Relaxed structures: amorphous SiO2/HfO2 with an oxide layer of 75% Cs and 25% La

Each slab has the added oxide between SiO2 below and HfO2 above. Learned potentials melted, quenched and relaxed it. DFT then relaxed only its middle, for up to 12 steps.

A slab (Cs6Hf24La2O102Si24), relaxed in r2SCAN:
158
Lattice="10.5 0 0 0 10.5 0 0 0 30" pbc="T T F"
O 8.751 1.072 5.08
O 0.899 1.515 5.196
O 9.747 3.645 5.287
O 7.981 8.925 5.357
O 6.188 0.344 5.557
O 3.649 1.097 5.611
O 9.071 6.394 5.564
Si 9.928 2.061 5.667
Si 7.746 10.481 5.797
O 7.373 4.471 5.936
Si 8.949 4.845 6.069
Si 2.13 1.106 6.195
Si 8.864 7.868 6.239
O 10.311 8.581 6.318
Si 5.07 1.144 6.41
O 5.533 2.681 6.576
O 1.906 10.106 6.771
Si 6.373 3.944 7.087
O 9.815 1.931 7.296
O 2.064 2.247 7.328
O 8.029 0.079 7.403
O 5.334 5.141 7.427
Si 0.784 9.171 7.455
O 9.45 4.824 7.626
O 8.181 7.773 7.724
O 4.922 0.519 7.91
O 1.421 7.861 8.14
Si 9.256 0.728 8.235
O 7.304 3.575 8.38
O 10.433 10.126 8.467
O 3.167 4.187 8.577
Si 4.35 5.271 8.696
Si 2.384 2.801 8.792
O 3.718 6.763 8.775
Si 8.455 4.584 8.899
Si 2.649 7.907 9.197
O 3.234 9.403 9.155
Si 4.142 0.238 9.279
Si 8.237 7.525 9.338
O 7.825 5.963 9.464
O 8.744 1.29 9.643
O 3.249 1.584 9.56
O 1.104 2.954 9.743
O 5.221 4.797 9.974
O 0.688 5.536 9.983
O 7.146 8.525 9.981
O 9.203 3.882 10.122
O 9.671 7.695 10.145
Si 0.244 4.073 10.53
O 5.163 10.339 10.462
O 1.875 7.76 10.62
Si 0.478 6.932 10.79
O 6.705 2.666 10.939
Si 6.471 9.555 11.044
Si 8.063 1.673 11.122
Si 5.69 3.89 11.231
O 7.452 0.203 11.526
O 4.318 3.388 11.966
Cs 1.209 0.866 12.135
O 0.456 3.978 12.104
O 9.028 2.048 12.288
O 6.374 4.952 12.269
O 0.366 6.588 12.369
O 6.123 8.754 12.387
O 2.49 5.033 13.143
O 4.498 6.879 13.065
Si 0.852 5.185 13.166
Si 3.499 3.774 13.366
Si 5.554 5.679 13.452
Si 5.534 8.013 13.694
O 2.918 2.483 14.024
Cs 5.626 1.276 14.133
O 6.545 6.735 14.237
O 4.78 4.49 14.275
O 0.195 5.101 14.579
O 5.129 9.023 14.825
Cs 9.299 2.61 15.322
Cs 9.315 7.392 15.6
Cs 2.458 9.011 16.514
Cs 2.139 4.038 16.612
La 5.895 4.7 17.017
La 6.047 9.687 17.078
O 4.385 0.611 17.204
O 7.714 0.791 17.156
O 7.675 6.039 17.275
O 4.272 6.056 17.287
O 5.496 2.949 18.618
O 5.604 8.136 18.753
O 9.733 2.385 18.904
O 9.698 7.627 18.941
O 2.44 2.445 18.978
O 2.426 7.704 19.012
Hf 8.063 1.094 19.122
Hf 4.212 1.273 19.144
O 9.712 5.116 19.083
O 2.425 10.432 19.064
O 9.718 10.356 19.052
O 6.113 0.219 19.244
O 2.435 5.203 19.167
Hf 8.024 6.338 19.234
O 6.064 5.455 19.258
Hf 4.19 6.537 19.296
Hf 0.834 1.215 19.543
Hf 0.815 6.472 19.597
O 7.681 2.696 20.382
Hf 5.934 3.821 20.516
O 7.697 7.942 20.494
Hf 9.522 3.749 20.566
Hf 2.563 3.779 20.615
Hf 9.514 9.017 20.574
Hf 2.551 9.074 20.6
Hf 5.96 9.128 20.557
O 4.284 2.63 20.813
O 0.787 2.639 20.944
O 4.264 7.914 20.863
O 4.228 10.447 20.944
O 4.237 5.175 20.995
O 7.91 5.15 21
O 0.777 7.905 20.974
O 7.922 10.426 20.982
O 0.766 5.148 21.112
O 0.79 10.415 21.087
O 2.536 4.01 22.706
O 6.037 4.011 22.703
O 9.544 4.017 22.708
O 2.537 9.261 22.701
O 6.041 9.26 22.702
O 9.536 9.266 22.703
O 2.538 1.287 22.898
O 6.04 1.287 22.897
O 9.539 1.294 22.894
O 2.539 6.536 22.9
O 6.04 6.537 22.898
O 9.54 6.543 22.897
Hf 0.787 0.176 23.183
Hf 4.288 0.174 23.185
Hf 7.791 0.175 23.187
Hf 0.789 5.424 23.192
Hf 4.289 5.423 23.189
Hf 7.791 5.426 23.188
Hf 2.538 2.759 24.289
Hf 6.04 2.758 24.287
Hf 9.54 2.76 24.289
Hf 2.54 8.01 24.286
Hf 6.041 8.01 24.287
Hf 9.54 8.012 24.287
O 0.787 1.611 24.713
O 4.29 1.61 24.711
O 7.791 1.611 24.715
O 0.789 4.053 24.668
O 4.287 4.052 24.661
O 7.786 4.052 24.659
O 0.789 6.864 24.716
O 4.29 6.862 24.712
O 7.791 6.861 24.714
O 0.787 9.305 24.656
O 4.289 9.303 24.658
O 7.787 9.303 24.662

A slab (Cs6Hf24La2O102Si24), relaxed in r2SCAN:
158
Lattice="10.5 0 0 0 10.5 0 0 0 31" pbc="T T F"
O 8.5 3.417 5.265
O 6.526 1.433 5.783
Si 7.221 2.867 6.184
O 3.839 0.305 6.353
O 5.876 3.805 6.397
Si 5.399 0.698 6.749
Si 9.366 3.855 6.654
O 9.153 5.465 6.807
O 0.466 3.497 6.874
O 6.089 9.77 7.017
O 1.533 9.385 7.204
Si 2.679 0.043 7.5
O 8.234 2.994 7.537
O 3.312 3.668 7.497
O 7.688 7.738 7.595
O 1.906 1.447 7.732
Si 4.943 3.433 7.708
Si 1.785 3.06 7.799
O 5.182 1.82 7.94
Si 8.811 6.591 7.927
O 10.291 7.312 8.12
Si 6.584 8.789 8.184
Si 1.046 8.331 8.383
O 2.461 7.602 8.826
O 5.242 8.067 8.807
O 3.459 9.999 8.847
O 5.672 4.279 8.887
O 8.081 5.749 9.125
O 7.314 9.8 9.233
O 1.367 3.552 9.296
Si 3.756 8.474 9.378
O 0.505 9.265 9.597
Si 6.807 4.995 9.838
O 3.47 3.066 10.656
Si 1.877 3.372 10.78
Si 7.827 9.812 10.752
O 7.678 4.047 10.854
O 5.862 5.876 10.871
O 8.858 8.584 10.891
O 3.869 8.386 10.98
Si 10.467 8.664 11.061
O 0.527 7.162 11.304
O 8.39 0.735 11.359
O 1.572 4.78 11.438
O 5.28 1.31 11.458
O 1.193 2.172 11.652
O 6.563 9.471 11.696
O 2.589 10.441 11.748
Si 4.385 2.582 11.896
Si 0.656 5.83 12.221
Si 8.24 4.407 12.341
Si 3.434 9.181 12.316
Si 5.556 5.387 12.408
O 0.194 9.499 12.414
Si 5.812 0.163 12.483
O 5.236 3.796 12.454
O 9.649 5.226 12.468
Si 2.089 1.206 12.621
Si 8.295 1.349 12.897
O 8.462 2.954 13.02
O 3.369 2.109 13.08
O 7.083 5.335 13.081
O 4.351 6.162 13.147
O 4.626 9.866 13.209
O 2.714 8.21 13.338
O 6.825 0.914 13.491
O 1.516 6.022 13.576
O 9.352 0.672 13.863
Si 0.121 10.145 13.939
O 1.395 0.681 13.953
Si 2.965 6.727 14.001
Cs 8.111 7.654 14.771
O 0.021 9.172 15.149
Cs 0.805 3.325 15.391
O 3.208 6.674 15.533
Cs 4.925 9.02 16.305
Cs 4.835 4.18 16.463
O 8.216 9.487 17.061
O 0.24 1.108 17.224
O 7.009 6.848 17.217
Hf 10.264 9.705 17.311
O 2.5 2.794 17.541
O 1.023 5.195 17.478
O 1.792 9.536 17.537
Cs 8.703 4.66 17.726
La 2.042 7.205 17.945
O 9.963 7.649 18.02
O 4.204 0.512 18.066
Cs 7.454 1.351 18.172
Hf 2.116 1.005 18.313
Hf 7.952 7.973 18.401
O 3.581 5.373 18.639
Hf 1.781 4.129 18.944
O 9.962 9.924 19.376
O 3.489 8.493 19.531
O 6.414 8.986 19.529
O 1.051 2.287 19.672
O 6.391 3.842 19.696
Hf 4.677 10.223 19.82
O 10.316 4.503 19.973
O 3.307 3.423 20.218
Hf 4.755 4.827 20.212
O 2.892 0.55 20.297
O 7.938 6.905 20.273
O 1.805 6.474 20.46
O 5.767 1.147 20.696
O 8.674 1.434 21.01
O 4.942 6.61 21.15
Hf 10.107 2.889 21.255
La 10.089 6.423 21.256
Hf 2.983 7.85 21.298
Hf 6.541 7.966 21.321
Hf 9.955 10.238 21.258
Hf 6.739 2.691 21.378
Hf 2.537 2.104 21.502
O 0.779 1.163 21.829
O 1.201 8.892 21.8
O 4.794 9.123 21.819
O 8.409 3.93 21.906
O 8.345 9.072 21.887
O 1.329 3.764 21.985
O 5.068 3.759 21.956
O 3.069 2.538 23.529
O 6.565 2.542 23.531
O 10.071 2.545 23.527
O 3.07 7.79 23.52
O 6.57 7.793 23.524
O 10.07 7.795 23.528
O 3.07 5.064 23.716
O 6.571 5.068 23.719
O 10.069 5.072 23.725
O 3.071 10.316 23.722
O 6.572 10.321 23.717
O 10.071 10.321 23.714
Hf 4.82 3.949 24.01
Hf 1.317 3.953 24.011
Hf 8.321 3.955 24.012
Hf 1.32 9.204 24.006
Hf 4.822 9.203 24.006
Hf 8.321 9.204 24.007
Hf 3.071 1.287 25.113
Hf 6.571 1.286 25.112
Hf 10.072 1.288 25.109
Hf 3.071 6.537 25.104
Hf 6.571 6.54 25.107
Hf 10.071 6.542 25.113
O 1.319 0.138 25.535
O 4.823 0.14 25.534
O 8.322 0.139 25.535
O 1.317 2.58 25.485
O 4.816 2.582 25.489
O 8.322 2.58 25.482
O 1.322 5.391 25.536
O 4.82 5.391 25.53
O 8.318 5.392 25.541
O 1.323 7.832 25.479
O 4.819 7.832 25.478
O 8.32 7.834 25.48

A slab (Cs6Hf24La2O102Si24), relaxed in r2SCAN:
158
Lattice="10.5 0 0 0 10.5 0 0 0 30" pbc="T T F"
O 1.021 2.878 5.189
O 8.848 3.365 5.169
O 9.662 0.844 5.319
O 8.934 8.699 5.316
O 3.728 3.622 5.354
O 1.872 5.429 5.376
O 8.555 5.945 5.398
O 5.6 1.878 5.657
Si 10.038 2.383 5.709
O 6.349 4.383 5.651
Si 2.183 3.877 5.784
Si 7.954 4.515 5.915
O 3.03 7.819 6.003
Si 5.149 3.364 6.103
Si 9.135 7.288 6.118
Si 8.817 10.15 6.051
O 4.617 9.996 6.171
O 7.244 10.468 6.168
Si 1.817 6.752 6.331
O 0.26 7.228 6.295
Si 5.798 0.552 6.548
Si 4.233 8.568 6.838
O 5.679 7.827 7.033
O 10.024 2.492 7.337
O 2.139 3.711 7.405
O 8.171 4.303 7.53
O 8.223 7.359 7.477
O 9.385 9.998 7.552
O 4.959 3.397 7.73
O 2.187 6.271 7.842
O 5.723 0.973 8.13
Si 6.803 7.678 8.202
Si 9.48 3.697 8.278
O 1.15 9.013 8.35
O 0.044 4.913 8.381
Si 1.66 4.864 8.437
O 3.749 8.803 8.352
Si 10.202 9.527 8.834
Si 5.402 2.361 8.922
Si 2.396 8.298 9.02
O 6.253 6.451 9.125
O 6.987 8.944 9.18
O 10.491 0.396 9.6
O 6.627 2.984 9.792
O 9.289 3.182 9.77
O 9.46 8.479 9.795
O 2.256 4.703 9.902
O 4.245 2.087 10.016
O 1.498 2.266 10.394
O 2.352 7.737 10.447
Si 7.972 8.831 10.545
Si 6.156 6.562 10.759
Si 0.628 0.991 10.929
Si 1.829 3.705 11.115
O 4.787 7.267 11.234
O 7.475 7.385 11.221
Si 6.666 3.557 11.328
Si 9.566 3.159 11.367
O 6.166 5.076 11.367
O 8.033 9.998 11.543
Si 4.192 2.151 11.654
O 0.353 4.137 11.733
O 1.488 10.36 11.662
O 10.001 1.686 11.88
Si 3.269 7.333 11.851
O 8.145 3.549 12.02
O 3.082 3.295 12.055
O 5.641 2.652 12.198
O 3.877 0.724 12.289
O 2.607 6.086 12.489
O 3.196 8.72 12.719
Si 2.655 10.258 12.843
Cs 10.404 7.479 13.351
O 2.128 0.205 14.244
Cs 7.412 10.342 14.458
Cs 1.92 4.06 14.734
O 9.616 9.086 15.691
Cs 4.655 7.572 15.769
La 0.601 0.305 16.238
Cs 8.837 3.83 16.202
O 0.258 6.125 16.319
O 3.774 5.035 16.45
Cs 4.324 0.622 16.497
O 1.51 8.939 17.013
O 6.49 9.328 16.971
O 1.195 2.388 17.07
Hf 10.178 7.773 17.123
O 6.664 5.5 17.22
O 6.1 2.574 17.432
Hf 5.141 4.31 17.594
La 1.933 5.626 18.174
O 8.45 7.503 18.233
O 0.511 0.262 18.624
O 8.382 0.502 18.624
O 3.34 3.565 18.704
Hf 7.235 9.23 18.732
O 3.343 7.556 18.755
O 2.998 0.522 18.938
O 8.13 3.802 18.897
O 0.652 7.442 18.86
Hf 1.558 2.152 19.026
Hf 7.376 5.987 19.103
Hf 7.073 1.95 19.173
Hf 1.822 9.115 19.175
O 0.595 4.139 19.285
O 5.855 0.125 19.381
O 5.421 5.141 19.517
O 6.2 7.61 19.664
Hf 9.735 0.157 20.435
O 5.479 2.379 20.389
Hf 9.483 3.766 20.446
Hf 4.357 7.313 20.401
Hf 4.278 0.597 20.467
O 0.172 2.028 20.493
Hf 4.136 3.871 20.537
O 8.325 5.507 20.819
O 3.477 9.151 20.796
O 0.732 9.424 20.766
O 8.193 9.413 20.778
O 8.201 2.136 20.891
O 2.937 2.209 20.92
O 3.171 5.686 20.866
O 4.235 0.432 22.573
O 9.482 0.429 22.553
O 4.233 3.931 22.572
O 9.482 3.924 22.557
O 4.235 7.426 22.571
O 9.483 7.43 22.555
O 6.954 7.425 22.747
O 1.707 0.428 22.76
O 6.954 0.426 22.757
O 1.708 3.925 22.762
O 6.953 3.927 22.75
O 1.709 7.43 22.762
Hf 8.071 2.177 23.035
Hf 8.073 5.676 23.035
Hf 8.071 9.176 23.034
Hf 2.825 2.176 23.058
Hf 2.826 5.678 23.055
Hf 2.823 9.179 23.054
Hf 0.23 0.426 24.143
Hf 0.234 3.924 24.145
Hf 0.234 7.427 24.142
Hf 5.492 7.424 24.15
Hf 5.49 0.425 24.154
Hf 5.49 3.926 24.151
O 4.196 2.18 24.532
O 9.44 2.176 24.51
O 4.194 5.678 24.531
O 9.441 5.677 24.509
O 4.194 9.179 24.526
O 9.438 9.182 24.508
O 1.382 2.174 24.579
O 6.638 2.177 24.568
O 1.38 5.676 24.572
O 6.639 5.676 24.566
O 1.379 9.177 24.576
O 6.638 9.171 24.568

A slab (Cs6Hf24La2O102Si24), relaxed in r2SCAN:
158
Lattice="10.5 0 0 0 10.5 0 0 0 30" pbc="T T F"
O 0.058 4.29 5.072
O 0.013 8.662 5.064
O 8.322 10.027 5.143
O 9.067 2.102 5.18
O 1.52 6.485 5.315
O 8.272 7.332 5.338
O 2.605 4.09 5.437
O 2.578 8.879 5.404
O 6.614 1.457 5.462
O 8.034 4.657 5.534
Si 9.26 3.594 5.741
Si 9.034 8.709 5.713
Si 8.101 0.973 5.816
Si 1.323 4.971 5.811
Si 1.286 8.006 5.792
O 4.821 10.1 5.827
O 4.25 2.17 5.921
O 4.728 7.453 5.958
Si 5.319 1.043 6.317
Si 3.852 3.66 6.349
O 4.949 4.838 6.26
Si 8.076 6.075 6.341
Si 3.943 8.838 6.254
Si 5.199 6.271 6.964
O 6.773 6.34 7.225
O 9.126 8.83 7.338
O 8.233 0.871 7.439
O 9.481 3.463 7.358
O 1.112 4.947 7.44
O 9.29 6.03 7.423
O 1.049 8.034 7.405
O 3.565 8.89 7.833
O 5.707 0.946 7.907
O 3.523 3.583 7.909
Si 10.117 4.784 8.062
Si 10.39 8.672 8.341
O 4.507 6.543 8.411
Si 7.152 0.854 8.658
O 1.491 1.993 8.686
O 0.319 10.104 8.906
Si 4.036 7.965 9.108
Si 2.7 3.02 9.17
O 9.918 7.623 9.455
O 7.21 10.024 9.542
O 10.019 4.684 9.625
Si 0.727 0.927 9.724
O 7.427 2.066 9.708
O 2.217 4.348 10.01
O 2.668 7.799 9.975
O 5.348 8.331 9.998
O 3.737 2.297 10.188
O 9.936 1.718 10.261
Cs 6.12 4.811 10.266
Si 6.614 9.138 10.783
O 1.621 0.452 10.974
Si 8.489 1.971 10.978
Si 9.451 7.576 10.993
Si 9.678 4.652 11.188
O 8.013 8.28 11.162
O 8.575 3.546 11.52
O 9.059 6.09 11.546
Si 2.031 7.731 11.482
Si 2.084 4.659 11.601
O 0.4 7.944 11.692
Si 4.004 2.377 11.811
O 0.534 4.397 12.017
O 2.423 6.207 11.969
O 6.066 9.695 12.136
O 8.226 1.047 12.21
O 5.485 2.719 12.201
O 2.731 8.913 12.31
O 2.991 3.582 12.378
Si 2.247 10.497 12.443
O 3.589 0.966 12.514
O 1.341 0.168 13.696
La 6.265 0.97 13.75
Cs 10.2 2.322 14.036
Cs 6.31 6.628 14.08
O 5.029 0 15.295
Cs 2.983 2.05 15.499
O 6.09 3.829 15.604
Cs 9.497 9.46 15.656
O 7.364 1.089 15.856
Cs 2.895 8.366 15.891
O 10.183 4.348 16.077
O 4.999 6.329 16.409
La 8.106 3.325 16.624
O 6.729 8.643 16.577
Hf 5.986 10.454 17.046
Hf 5.214 4.55 17.246
O 0.795 2.228 17.524
Hf 0.713 4.303 17.732
O 3.979 0.448 17.805
O 3.367 3.739 17.907
O 7.073 5.143 17.936
Hf 6.023 7.323 17.938
O 1.913 5.88 18.037
O 5.838 2.482 18.059
O 9.81 8.474 18.145
O 7.53 0.029 18.721
O 9.861 5.455 18.669
O 2.088 8.657 18.716
O 4.993 8.792 18.676
O 8.903 2.551 18.808
O 4.748 5.94 18.974
Hf 0.663 7.255 19.002
Hf 3.923 2.089 19.071
O 7.509 7.397 19.288
Hf 0.298 1.729 19.36
Hf 7.138 1.906 19.536
Hf 3.444 9.7 19.588
Hf 8.719 9.095 19.713
O 2.273 1.068 19.779
Hf 3.163 5.2 19.786
O 1.129 3.626 19.918
Hf 8.203 5.58 19.878
O 5.233 0.794 20.14
O 10.277 10.405 20.135
O 4.139 3.537 20.419
O 6.929 3.916 20.448
O 9.821 7.433 20.527
O 1.77 6.479 20.64
O 7.592 1.328 21.348
O 10.122 1.976 21.472
O 9.641 5.05 21.535
O 2.543 9.587 21.47
O 7.524 6.279 21.686
O 7.696 9.109 21.741
O 4.107 5.493 21.802
O 5.011 8.867 21.883
Hf 0.614 3.662 22.047
Hf 0.9 0.316 22.083
Hf 5.598 3.974 22.068
Hf 6.04 0.213 22.15
O 4.904 2.052 22.223
Hf 0.506 6.923 22.305
O 0.048 8.892 22.419
O 1.927 2.212 22.574
Hf 6.178 7.396 22.83
Hf 8.598 1.898 22.993
O 7.232 3.393 23.115
O 1.542 5.118 23.053
Hf 8.387 5.205 23.21
Hf 3.386 9.033 23.286
O 6.109 5.469 23.517
O 2.09 7.446 23.512
Hf 8.771 9.176 23.452
O 9.919 0.448 23.604
O 9.694 3.586 23.636
Hf 3.397 5.706 23.617
O 7.42 0.354 23.659
Hf 3.513 1.803 23.656
O 9.47 6.865 23.696
O 2.191 0.095 23.816
O 4.705 0.113 23.776
O 4.475 7.419 24.049
O 3.844 3.753 24.131
O 7.237 8.154 24.223

A slab (Cs6Hf24La2O102Si24), relaxed in r2SCAN:
158
Lattice="10.5 0 0 0 10.5 0 0 0 30" pbc="T T F"
O 4.976 3.59 5.148
O 7.311 4.863 5.2
O 5.118 6.359 5.208
O 5.819 0.955 5.349
O 6.064 8.851 5.261
O 8.28 0.032 5.481
O 0.345 1.408 5.527
O 8.697 2.614 5.454
O 3.318 1.573 5.627
Si 5.746 4.946 5.665
Si 4.845 2.131 5.9
Si 5.002 7.804 5.938
O 3.46 8.271 5.863
Si 6.719 10.214 5.885
Si 9.296 1.217 6.03
Si 8.514 4.124 6.012
O 9.864 5.05 5.958
Si 1.825 1.175 6.204
O 1.703 10.051 6.21
O 1.164 7.209 6.415
Si 2.095 8.552 6.69
Si 0.31 5.913 6.989
O 5.679 4.941 7.297
O 5.481 2.404 7.41
O 1.847 2.175 7.492
O 7.958 3.794 7.509
O 5.318 7.782 7.538
O 6.62 9.999 7.522
O 9.252 0.925 7.66
O 1.253 4.799 7.722
Si 6.4 3.652 7.981
O 9.771 6.56 8.015
O 2.117 8.838 8.289
Si 1.799 3.466 8.471
Si 5.643 9.071 8.471
O 8.858 8.914 8.689
O 4.357 10.012 8.789
Si 9.281 10.47 8.953
O 3.186 3.838 9.254
Si 9.415 7.479 9.269
Si 2.821 9.896 9.35
O 6.541 3.309 9.536
O 0.753 2.967 9.622
O 0.19 10.464 9.762
O 2.533 0.945 9.863
O 6.136 8.701 9.967
O 5.699 5.945 10.154
O 8.403 6.596 10.161
O 0.274 7.556 10.186
O 8.489 0.475 10.291
Si 1.482 1.92 10.657
O 2.471 9.125 10.732
Si 3.447 4.059 10.865
Si 7.022 6.122 10.925
Si 6.404 3.44 11.124
O 3.023 5.559 11.279
Si 1.127 8.403 11.271
Si 9.784 0.249 11.383
O 4.843 3.609 11.51
O 2.417 2.946 11.562
Si 5.844 8.446 11.554
O 7.378 4.656 11.686
O 0.365 1.468 11.75
O 6.826 2.058 11.849
Cs 10.396 4.813 11.877
O 0.056 9.381 12.013
O 6.938 7.342 12.091
O 4.386 7.906 12.081
O 6.159 9.896 12.278
O 1.758 7.442 12.427
Si 3.27 6.692 12.461
O 8.694 0.357 12.688
Si 7.107 0.708 12.69
Cs 3.297 0.307 13.506
O 3.526 6.049 13.865
O 6.651 1.005 14.212
Cs 9.1 8.424 14.262
Cs 5.216 7.712 15.392
Cs 3.284 3.884 15.892
Cs 8.371 4.449 16.008
Hf 6.826 0.815 16.168
O 8.915 1.022 16.151
O 4.786 0.207 16.262
O 7.387 9.462 16.776
O 1.694 0.374 16.946
O 9.98 7.528 16.936
O 0.513 2.944 16.981
O 6.486 2.503 17.112
O 2.789 8.365 17.071
Hf 10.386 1.027 17.39
O 7.066 6.791 17.56
Hf 3.502 10.27 17.639
Hf 1.291 7.333 17.759
Hf 8.369 8.301 17.927
O 1.696 5.407 18.07
Hf 0.385 3.878 18.686
O 4.569 5.333 18.7
O 9.964 9.623 18.687
O 3.777 1.575 18.802
O 4.869 9.231 18.834
O 9.566 5.356 18.865
O 9.658 2.128 18.981
La 5.644 3.059 19.168
Hf 5.92 6.686 19.201
O 1.551 7.744 19.657
O 7.338 8.285 19.735
O 6.945 1.01 20.103
O 1.712 3.371 20.077
O 6.935 5.226 20.056
O 1.712 0.171 20.313
La 2.927 5.508 20.337
Hf 0.37 9.205 20.442
Hf 5.755 9.477 20.509
Hf 2.904 1.738 20.622
Hf 8.772 5.641 20.643
Hf 8.64 1.781 20.667
O 4.926 7.472 20.902
O 4.235 3.566 21.024
O 9.4 3.774 21.095
O 9.774 7.358 21.103
O 9.649 0.238 21.183
O 4.464 0.38 21.171
O 3.088 2.062 22.764
O 8.339 2.058 22.763
O 3.09 5.555 22.759
O 8.338 5.56 22.759
O 3.088 9.071 22.756
O 8.336 9.07 22.755
O 0.363 2.06 22.962
O 5.614 2.057 22.953
O 0.36 5.557 22.956
O 5.612 5.553 22.959
O 0.361 9.061 22.952
O 5.61 9.056 22.956
Hf 4.495 0.307 23.245
Hf 9.745 0.31 23.247
Hf 4.495 3.803 23.25
Hf 4.501 7.305 23.246
Hf 9.748 7.31 23.243
Hf 9.747 3.806 23.25
Hf 1.831 2.058 24.35
Hf 7.078 2.054 24.345
Hf 1.833 5.557 24.341
Hf 7.083 5.554 24.344
Hf 1.832 9.062 24.34
Hf 7.083 9.058 24.341
O 3.121 0.31 24.718
O 8.37 0.306 24.72
O 3.123 3.809 24.722
O 8.37 3.809 24.719
O 3.125 7.311 24.712
O 8.375 7.311 24.712
O 0.679 0.307 24.774
O 5.928 0.307 24.77
O 0.682 3.811 24.776
O 5.931 3.802 24.775
O 0.686 7.309 24.765
O 5.936 7.305 24.771

A slab (Cs6Hf24La2O102Si24), relaxed in r2SCAN:
158
Lattice="10.5 0 0 0 10.5 0 0 0 31" pbc="T T F"
O 4.485 0.013 5.146
O 4.401 7.62 5.209
O 4.502 2.638 5.692
Si 3.951 9.093 5.745
O 2.312 8.982 5.786
O 3.802 5.15 5.888
Si 5.057 1.201 6.143
O 6.688 1.162 6.308
O 2.048 3.235 6.52
Si 3.596 3.694 6.537
Si 4.222 6.594 6.489
O 0.42 6.954 6.923
Si 1.615 8.083 6.995
O 10.227 4.294 7.146
O 8.996 0.065 7.195
O 5.656 6.439 7.232
O 4.698 9.013 7.209
O 8.428 6.353 7.421
O 2.917 7.122 7.404
Si 7.608 0.792 7.624
Si 0.862 3.185 7.62
O 4.47 0.941 7.66
Si 9.959 5.845 7.662
O 0.477 1.61 7.803
O 0.916 9.347 7.796
Si 10.395 0.1 8.057
O 4.059 3.789 8.084
Si 6.963 6.134 8.124
O 6.933 4.547 8.414
Si 5.059 10.08 8.356
O 8.03 2.126 8.495
O 6.671 10.283 8.523
O 1.39 3.783 9.047
O 10.275 5.744 9.228
Si 7.234 3.261 9.327
O 6.938 7.038 9.488
Si 4.31 3.31 9.582
O 9.94 10.462 9.639
O 5.785 2.646 9.694
O 4.312 9.706 9.691
O 3.421 2.184 10.336
Si 0.777 4.797 10.259
O 4.268 4.675 10.449
O 1.876 5.998 10.52
O 7.945 3.516 10.747
O 4.136 7.227 10.725
Si 7.317 7.68 10.925
O 8.775 8.413 10.914
Si 4.529 8.747 10.951
Si 9.865 9.656 11.042
Si 3.358 5.858 11.058
O 6.123 8.77 11.323
O 10.058 4.859 11.425
O 0.903 9.19 11.417
O 1.538 3.645 11.467
Si 2.552 2.464 11.693
Si 8.989 3.813 11.964
O 7.228 6.58 12.106
O 3.577 9.431 12.054
O 1.981 1.022 12.164
Cs 5.996 1.218 12.272
O 9.351 10.448 12.347
Si 2.022 9.911 12.392
O 9.557 2.45 12.573
O 3.348 5.629 12.679
O 3.578 2.968 12.914
O 5.715 4.551 13.039
O 8.291 4.527 13.25
Si 7.006 5.512 13.346
Si 4.147 4.411 13.436
Si 9.268 1.13 13.538
Cs 9.911 7.476 13.872
O 1.834 9.446 13.898
O 7.86 1.072 14.232
Cs 4.337 7.795 14.4
O 10.464 1.073 14.621
O 6.953 6.238 14.748
Cs 0.703 3.875 14.979
O 3.933 4.651 15
La 1.457 10.445 15.943
O 3.167 2.333 16.525
Cs 6.376 10.472 16.5
O 9.23 7.375 16.807
O 1.665 8.208 16.858
Hf 3.935 4.186 16.982
O 5.299 7.827 17.031
O 3.547 10.152 17.077
La 7.17 6.368 17.178
O 3.366 5.959 17.693
O 5.638 4.101 17.902
Hf 3.597 8.141 17.913
Hf 0.259 7.405 18.01
O 1.048 1.179 18.237
Cs 8.613 2.037 18.161
O 0.703 5.471 18.188
Hf 3.139 1.34 18.294
O 8.424 4.866 18.374
O 3.168 3.539 18.866
O 10.038 9.051 19.032
O 4.851 1.51 19.34
O 2.659 10.151 19.418
Hf 2.179 5.361 19.473
O 2.146 7.427 19.493
O 7.135 10.337 19.468
O 4.661 8.227 19.725
O 7.405 7.166 19.795
Hf 5.099 3.597 19.937
Hf 0.697 0.125 19.983
Hf 8.525 5.097 20.247
Hf 8.344 8.984 20.261
O 6.485 4.968 20.735
O 4.027 5.533 20.681
O 9.356 3.39 20.847
O 10.025 6.254 20.811
Hf 5.902 0.483 20.93
Hf 3.107 8.885 20.898
O 9.444 0.136 21.034
O 6.445 2.439 21.018
Hf 5.687 6.913 21.02
O 1.54 4.359 21.149
O 1.204 9.141 21.398
O 1.335 1.427 21.459
O 4.09 3.095 21.684
O 6.686 9.019 21.683
O 4.003 0.126 21.808
O 9.206 8.278 22.05
Hf 0.221 3.021 22.232
O 3.949 7.9 22.424
Hf 2.986 4.685 22.587
Hf 10.441 6.582 22.801
Hf 5.71 3 22.944
O 6.419 6.693 22.876
Hf 10.307 9.988 22.878
O 6.507 0.947 22.983
O 1.963 6.317 23.128
Hf 2.866 1.226 23.363
O 10.056 4.651 23.409
Hf 7.729 8.269 23.444
O 10.015 1.483 23.506
O 2.114 3.154 23.535
O 4.748 4.778 23.637
O 7.536 3.358 23.701
O 1.581 10.281 23.667
O 0.494 8.192 23.915
Hf 2.585 8.35 23.918
O 8.671 9.949 24.062
O 4.582 1.969 24.187
O 8.792 6.691 24.151
Hf 5.622 0.034 24.6
Hf 8.304 1.607 24.621
O 3.702 10.083 24.619
Hf 5.39 6.491 24.66
Hf 8.428 4.734 24.835
O 6.188 8.562 24.771
O 3.635 7.223 25.162
O 6.774 5.493 25.634
O 9.027 3.078 25.74
O 6.862 0.915 25.791
